Relaxed surfaces of CuAu3Ti4 (Pmm2)

Miller indices refer to the conventional cell with roughly a = 4.6 Å, b = 5.8 Å, c = 4.9 Å. A slab's termination, or an adsorbate's site, needn't be the most stable one. Unless it was free, the lattice is the bulk crystal's, which may come from another functional.

A (001) slab (18 Au, 6 Cu and 24 Ti atoms), relaxed in r2SCAN with the first 16 atoms held:
48
Lattice="4.5585 0 0 0 11.6095 0 0 0 27.7795" pbc="T T F"
Cu 0 0 12.255
Au 0 2.902 12.275
Cu 0 5.805 12.255
Au 0 8.707 12.275
Ti 2.279 1.399 12.953
Ti 2.279 4.406 12.953
Ti 2.279 7.203 12.953
Ti 2.279 10.211 12.953
Ti 0 1.382 14.745
Ti 0 4.423 14.745
Ti 0 7.187 14.745
Ti 0 10.227 14.745
Au 2.279 2.902 15.415
Au 2.279 8.707 15.415
Au 2.279 0 15.525
Au 2.279 5.805 15.525
Au 0 2.902 7.475
Au 0 8.707 7.475
Cu 0 0 7.558
Cu 0 5.805 7.558
Ti 2.279 1.376 8.047
Ti 2.279 4.429 8.047
Ti 2.279 7.181 8.047
Ti 2.279 10.233 8.047
Ti 0 1.385 9.839
Ti 0 4.42 9.839
Ti 0 7.19 9.839
Ti 0 10.225 9.839
Au 2.279 2.902 10.489
Au 2.279 8.707 10.489
Au 2.279 0 10.627
Au 2.279 5.805 10.627
Cu 0 0 17.166
Au 0 2.902 17.192
Cu 0 5.805 17.166
Au 0 8.707 17.192
Ti 2.279 1.397 17.871
Ti 2.279 4.408 17.871
Ti 2.279 7.202 17.871
Ti 2.279 10.213 17.871
Ti 0 1.393 19.611
Ti 0 4.412 19.611
Ti 0 7.198 19.611
Ti 0 10.217 19.611
Au 2.279 0 20.331
Au 2.279 2.902 20.263
Au 2.279 5.805 20.331
Au 2.279 8.707 20.263

A (100) slab (18 Au, 6 Cu and 24 Ti atoms), relaxed in r2SCAN with the first 16 atoms held:
48
Lattice="7.5994 0 0 -1.2684 7.4928 0 0 0 26.0963" pbc="T T F"
Ti 2.086 0.301 11.909
Au 4.823 1.211 11.909
Ti -0.051 2.107 11.909
Au 2.677 3.168 11.909
Ti 5.251 4.048 11.909
Au 0.389 4.958 11.909
Ti 3.115 5.853 11.909
Au 5.842 6.915 11.909
Cu 0.566 0.67 14.188
Ti 3.229 1.681 14.188
Au 5.962 2.559 14.188
Ti 1.118 3.465 14.188
Cu 3.732 4.417 14.188
Ti 6.395 5.427 14.188
Au 1.528 6.306 14.188
Ti 4.284 7.211 14.188
Au 4.771 1.15 7.326
Au 0.337 4.896 7.326
Ti 2.086 0.322 7.448
Ti -0.031 2.11 7.448
Au 2.638 3.122 7.354
Ti 5.251 4.068 7.448
Ti 3.135 5.857 7.448
Au 5.804 6.869 7.354
Ti 3.237 1.69 9.605
Au 5.966 2.564 9.639
Ti 1.126 3.474 9.605
Ti 6.402 5.436 9.605
Au 1.532 6.311 9.639
Ti 4.292 7.22 9.605
Cu 0.584 0.691 9.668
Cu 3.749 4.438 9.668
Au 2.671 3.161 16.43
Au 5.836 6.907 16.43
Ti 2.081 0.313 16.499
Au 4.818 1.206 16.468
Ti -0.039 2.104 16.499
Ti 5.246 4.06 16.499
Au 0.385 4.952 16.468
Ti 3.127 5.85 16.499
Cu 0.585 0.692 18.654
Ti 3.202 1.658 18.687
Ti 1.101 3.434 18.687
Cu 3.751 4.439 18.654
Ti 6.367 5.405 18.687
Ti 4.266 7.18 18.687
Au 6 2.605 18.763
Au 1.567 6.351 18.763

A (121) slab (30 Au, 10 Cu and 40 Ti atoms), relaxed in r2SCAN with the first 16 atoms held:
80
Lattice="8.8618 0 0 -0.7393 13.3716 0 0 0 23.8625" pbc="T T F"
Ti 3.304 0.82 11.731
Ti 2.934 7.506 11.731
Au 0.941 2.501 11.775
Ti 7.459 4.158 11.835
Cu 5.176 5.859 11.766
Au 0.571 9.187 11.775
Ti 7.09 10.844 11.835
Cu 4.806 12.544 11.766
Ti 3.474 3.698 12.039
Ti 3.104 10.384 12.039
Ti 8.021 0.351 12.118
Au 5.813 1.941 12.131
Au 1.137 5.361 12.082
Ti 7.651 7.037 12.118
Au 5.443 8.627 12.131
Au 0.767 12.047 12.082
Ti 7.028 1 7.458
Au 4.798 2.739 7.532
Ti 2.328 4.367 7.539
Ti 6.659 7.685 7.458
Au 4.429 9.425 7.532
Ti 1.959 11.053 7.539
Cu 0.217 6.109 7.612
Cu -0.153 12.795 7.612
Ti 3.028 0.635 7.727
Au 0.744 2.136 7.724
Ti 7.363 4 7.676
Au 4.946 5.567 7.669
Ti 2.658 7.32 7.727
Au 0.374 8.821 7.724
Ti 6.994 10.686 7.676
Au 4.576 12.253 7.669
Ti 5.087 0.879 9.633
Cu 2.844 2.632 9.58
Ti 0.561 4.224 9.559
Au 7.122 5.951 9.582
Ti 4.718 7.564 9.633
Cu 2.475 9.318 9.58
Ti 0.192 10.91 9.559
Au 6.752 12.637 9.582
Ti 1.197 0.487 9.848
Ti 0.827 7.173 9.848
Au 7.641 2.102 9.89
Ti 5.335 3.824 9.947
Au 3.087 5.366 9.937
Au 7.272 8.788 9.89
Ti 4.966 10.51 9.947
Au 2.718 12.051 9.937
Cu 7.926 2.425 13.944
Ti 5.632 4.059 13.91
Cu 7.556 9.111 13.944
Ti 5.262 10.745 13.91
Ti 1.283 0.719 14.017
Au 3.306 5.755 13.963
Ti 0.914 7.405 14.017
Au 2.936 12.441 13.963
Ti 6.209 0.27 14.235
Ti 5.84 6.956 14.235
Au 3.837 1.92 14.285
Ti 1.538 3.592 14.306
Au 8.142 5.167 14.33
Au 3.467 8.606 14.285
Ti 1.168 10.278 14.306
Au 7.772 11.853 14.33
Cu 1.429 5.67 15.992
Cu 1.059 12.356 15.992
Ti 8.282 0.564 16.081
Au 6.072 2.319 16.091
Ti 7.912 7.25 16.081
Au 5.702 9.005 16.091
Ti 3.543 3.873 16.211
Ti 3.173 10.558 16.211
Ti 8.621 3.47 16.346
Ti 8.251 10.156 16.346
Ti 4.28 0.198 16.412
Au 6.052 5.134 16.413
Ti 3.911 6.884 16.412
Au 5.683 11.82 16.413
Au 1.882 1.666 16.476
Au 1.512 8.351 16.476

A (021) slab (30 Au, 10 Cu and 40 Ti atoms), relaxed in r2SCAN with the first 32 atoms held:
80
Lattice="4.5585 0 0 0 22.7965 0 0 0 25.7083" pbc="T T F"
Ti 0 9.204 10.746
Ti 0 20.602 10.746
Au 0 0.705 10.797
Cu 0 6.422 10.786
Au 0 12.103 10.797
Cu 0 17.82 10.786
Ti 0 3.575 10.865
Ti 0 14.973 10.865
Ti 2.279 6.533 12.346
Ti 2.279 17.931 12.346
Ti 2.279 0.887 12.436
Au 2.279 9.401 12.396
Ti 2.279 12.286 12.436
Au 2.279 20.799 12.396
Au 2.279 3.608 12.451
Au 2.279 15.006 12.451
Ti 0 4.983 13.244
Ti 0 16.381 13.244
Cu 0 2.201 13.284
Au 0 7.882 13.294
Cu 0 13.599 13.284
Au 0 19.28 13.294
Ti 0 10.752 13.363
Ti 0 22.15 13.363
Ti 2.279 2.312 14.843
Ti 2.279 13.71 14.843
Au 2.279 5.18 14.893
Ti 2.279 8.064 14.934
Au 2.279 10.785 14.949
Au 2.279 16.578 14.893
Ti 2.279 19.463 14.934
Au 2.279 22.183 14.949
Au 2.279 6.403 7.423
Au 2.279 17.801 7.423
Au 2.279 0.596 7.453
Ti 2.279 3.519 7.49
Au 2.279 11.994 7.453
Ti 2.279 14.917 7.49
Ti 2.279 9.281 7.56
Ti 2.279 20.68 7.56
Ti 0 1.861 8.287
Au 0 4.803 8.264
Cu 0 10.511 8.29
Ti 0 13.259 8.287
Au 0 16.201 8.264
Cu 0 21.909 8.29
Ti 0 7.65 8.392
Ti 0 19.048 8.392
Ti 2.279 10.754 9.826
Ti 2.279 22.152 9.826
Au 2.279 2.22 9.936
Ti 2.279 5.108 9.898
Au 2.279 13.619 9.936
Ti 2.279 16.507 9.898
Au 2.279 7.835 10.006
Au 2.279 19.233 10.006
Ti 0 0.764 15.749
Au 0 3.655 15.739
Cu 0 9.341 15.701
Ti 0 12.162 15.749
Au 0 15.054 15.739
Cu 0 20.739 15.701
Ti 0 6.532 15.838
Ti 0 17.93 15.838
Ti 2.279 9.563 17.305
Ti 2.279 20.961 17.305
Ti 2.279 3.941 17.377
Ti 2.279 15.34 17.377
Au 2.279 1.05 17.475
Au 2.279 6.641 17.547
Au 2.279 12.448 17.475
Au 2.279 18.039 17.547
Cu 0 5.18 18.053
Ti 0 7.945 18.096
Au 0 10.782 18.148
Cu 0 16.578 18.053
Ti 0 19.343 18.096
Au 0 22.181 18.148
Ti 0 2.314 18.162
Ti 0 13.713 18.162

A (010) slab (12 Au, 4 Cu and 16 Ti atoms), relaxed in r2SCAN:
32
Lattice="4.5585 0 0 0 9.8094 0 0 0 26.3095" pbc="T T F"
Au 2.279 0.953 7.257
Au 0 8.882 7.353
Ti 2.279 8.401 8.821
Ti 0 1.364 8.861
Ti 2.279 3.18 8.996
Ti 0 6.617 9.012
Au 2.279 5.64 10.024
Cu 0 4.033 10.18
Au 2.279 0.743 10.378
Cu 0 8.945 10.416
Ti 0 1.622 11.642
Ti 2.279 8.123 11.618
Ti 2.279 3.368 11.665
Ti 0 6.389 11.652
Au 0 4.006 13.147
Au 2.279 5.747 13.098
Au 2.279 0.843 13.212
Au 0 8.911 13.162
Ti 2.279 8.273 14.645
Ti 0 1.484 14.657
Ti 2.279 3.218 14.691
Ti 0 6.526 14.668
Cu 0 4.04 15.893
Au 2.279 5.647 15.931
Cu 0 8.938 16.129
Au 2.279 0.735 16.286
Ti 0 1.712 17.297
Ti 2.279 8.084 17.314
Ti 0 6.268 17.448
Ti 2.279 3.496 17.488
Au 0 3.977 18.957
Au 2.279 5.857 19.053

A (120) slab (30 Au, 10 Cu and 40 Ti atoms), relaxed in r2SCAN with the first 32 atoms held:
80
Lattice="9.8094 0 0 -4.9047 10.8082 0 0 0 25.8198" pbc="T T F"
Ti 3.368 3.103 11.009
Ti 8.273 3.103 11.009
Au 4.038 0.364 11.067
Au 8.943 0.364 11.067
Au -0.757 5.768 11.067
Au 4.148 5.768 11.067
Ti -1.537 8.433 11.125
Ti 3.368 8.433 11.125
Ti 1.576 5.017 12.247
Ti 6.481 5.017 12.247
Au 0.898 2.287 12.291
Au 5.803 2.287 12.291
Cu 0.878 7.691 12.291
Cu 5.782 7.691 12.291
Ti -3.328 10.364 12.335
Ti 1.576 10.364 12.335
Au -0.867 4.209 13.515
Au 4.038 4.209 13.515
Ti -1.537 6.948 13.457
Ti 3.368 6.948 13.457
Au -0.757 9.613 13.515
Au 4.148 9.613 13.515
Ti 3.368 1.47 13.573
Ti 8.273 1.47 13.573
Cu 0.878 0.728 14.739
Cu 5.782 0.728 14.739
Au 0.898 6.132 14.739
Au 5.803 6.132 14.739
Ti -3.328 8.862 14.695
Ti 1.576 8.862 14.695
Ti 1.576 3.402 14.783
Ti 6.481 3.402 14.783
Au 0.973 5.365 7.561
Au 5.878 5.365 7.561
Ti -3.299 8.115 7.577
Ti 1.605 8.115 7.577
Cu 0.954 0.038 7.684
Cu 5.858 0.038 7.684
Ti 1.704 2.657 7.673
Ti 6.608 2.657 7.673
Au -0.727 1.979 8.534
Au 4.178 1.979 8.534
Au -0.882 7.404 8.492
Au 4.022 7.404 8.492
Ti -1.518 10.151 8.57
Ti 3.387 10.151 8.57
Ti -1.462 4.657 8.668
Ti 3.443 4.657 8.668
Ti 1.611 1.161 9.874
Ti 6.515 1.161 9.874
Cu 0.898 3.813 9.906
Cu 5.803 3.813 9.906
Ti 1.596 6.516 9.909
Ti 6.501 6.516 9.909
Au -4.037 9.226 9.898
Au 0.867 9.226 9.898
Ti 3.354 0.009 15.912
Ti 8.259 0.009 15.912
Au -0.775 2.663 15.93
Au 4.13 2.663 15.93
Au -0.84 8.066 15.938
Au 4.065 8.066 15.938
Ti -1.568 5.368 15.967
Ti 3.337 5.369 15.967
Cu 0.84 4.513 17.138
Cu 5.745 4.513 17.138
Ti 1.477 1.812 17.165
Ti 6.382 1.812 17.165
Ti 1.536 7.146 17.249
Ti 6.441 7.146 17.249
Au -3.992 9.926 17.242
Au 0.913 9.926 17.242
Ti -1.693 3.803 18.141
Ti 3.211 3.803 18.141
Ti -1.581 9.173 18.251
Ti 3.323 9.173 18.25
Au 3.933 1.052 18.366
Au 8.838 1.052 18.366
Au -0.848 6.369 18.369
Au 4.056 6.369 18.369

A (011) slab (12 Au, 4 Cu and 16 Ti atoms, net moment 0.9 μB), relaxed in r2SCAN with the first 12 atoms held:
32
Lattice="4.5585 0 0 0 7.5994 0 0 0 29.1449" pbc="T T F"
Ti 2.279 1.319 11.992
Au 0 2.906 12.445
Au 2.279 6.191 13.053
Ti 0 0.15 13.35
Ti 2.279 3.617 13.933
Cu 0 5.136 14.302
Au 2.279 0.879 14.843
Ti 0 2.473 15.312
Ti 2.279 5.753 15.738
Au 0 7.339 16.191
Au 2.279 3.025 16.8
Ti 0 4.584 17.096
Au 2.279 7.125 7.453
Ti 0 1.067 7.976
Ti 2.279 4.454 8.288
Au 0 5.952 8.678
Au 2.279 1.795 9.279
Ti 0 3.311 9.68
Ti 2.279 6.76 10.147
Cu 0 0.689 10.555
Au 2.279 4.055 11.117
Ti 0 5.664 11.553
Ti 2.279 0.426 17.69
Cu 0 1.984 18.059
Au 2.279 5.317 18.603
Ti 0 6.963 19.062
Ti 2.279 2.547 19.439
Au 0 4.119 20.051
Au 2.279 0.002 20.701
Ti 0 1.462 20.819
Ti 2.279 5.006 21.236
Cu 0 6.416 21.521
